Trigonal CsKRuI6 from first principles

CsKRuI6 was derived from Rb2RuI6 (Fm-3m; itself a constructed crystal) by replacing Rb by K, then making a 2 + 2 superlattice of K and Cs (111) planes (on the ordered crystal's own axes).

How was it computed?
The geometry is from PBEsol (VASP, 450 eV cutoff) under symmetry constraints. Values from the machine-learned potential SevenNet-l3i5 follow a separate relaxation.

Computing times, on virtual CPUs of a shared Intel Xeon server
Method | k-points | One run
PBEsol (VASP) | 4×4×4 | not given
r2SCAN (GPAW) | 4×4×4 | 2.5 h on 8 CPUs
SevenNet-l3i5 | n/a | under 1 s on 1 CPU
PBEsol+DMFT (w2dynamics) | 6×6×6 | not given
One run is the wall time to compute the 18-atom cell from scratch, at fixed geometry with those k-points, plus any analysis of its bands, orbitals and charges, which differs between methods. DMFT's k-points and times are for primitive cells, which can have fewer atoms, and one run covers its bands and all the iterations of its loop.

PBEsol often misses the gap of magnetic compounds like this one. The formation energy's elemental references include the I2 molecule. The density of states is a broadened average over interpolated bands, and can be 20% or more from the value at the Fermi level itself. The spins were started parallel, and another order may lie lower.

Where are the atoms?
The crystal is trigonal (R-3m). Its primitive cell in fractional coordinates:
a, b, c = 7.818, 7.818, 13.513 Å; α, β, γ = 106.81°, 73.19°, 120°
Cs 0.1249 0.8751 0.6253
Cs 0.8751 0.1249 0.3747
K 0.6252 0.3748 0.1243
K 0.3748 0.6252 0.8757
Ru 0 0 0
Ru 0.5 0.5 0.5
I 0.8773 0.6352 0.8806
I 0.3805 0.1382 0.3771
I 0.6195 0.8618 0.6229
I 0.1227 0.3648 0.1194
I 0.8773 0.1227 0.8806
I 0.3805 0.6195 0.3771
I 0.6195 0.3805 0.6229
I 0.1227 0.8773 0.1194
I 0.3648 0.1227 0.8806
I 0.8618 0.6195 0.3771
I 0.1382 0.3805 0.6229
I 0.6352 0.8773 0.1194

What does the calculation predict?
Formation energy (eV/atom): PBEsol gives −0.883, SevenNet-l3i5 gives −0.855
Spin moment per atom (μB): PBEsol gives 0.22
Volume per atom (Å³): PBEsol gives 37.46, SevenNet-l3i5 gives 43.01
Density of states within 0.4 eV of E_F (states/eV per atom): PBEsol gives 0.83

It has no band gap in PBEsol, and the states at the Fermi level are mainly Ru d and I p. r2SCAN in the program GPAW disagrees on the density of states within 0.4 eV of E_F, giving 0.55 states/eV per atom. r2SCAN-L in the program VASP has no result, as it failed a test of convergence. The hybrid HSE06 in the program VASP has no result, as it failed a test of convergence. Dynamical mean-field theory (PBEsol+DMFT in w2dynamics; U = 4.8 eV and J = 0.62 eV on Ru d; a static U of 3 eV on I p) describes the paramagnet at 600 K. Such results depend on U and J, and some true Mott insulators stay metals. The paramagnet is a bad metal, in which d electrons of Ru scatter too strongly to form quasiparticles, so it has no mass enhancement. It has unscreened d moments of up to 1.8 μB.

What is known of its stability?
At 0 K, SevenNet-l3i5 finds a vibration that is very soft or unstable.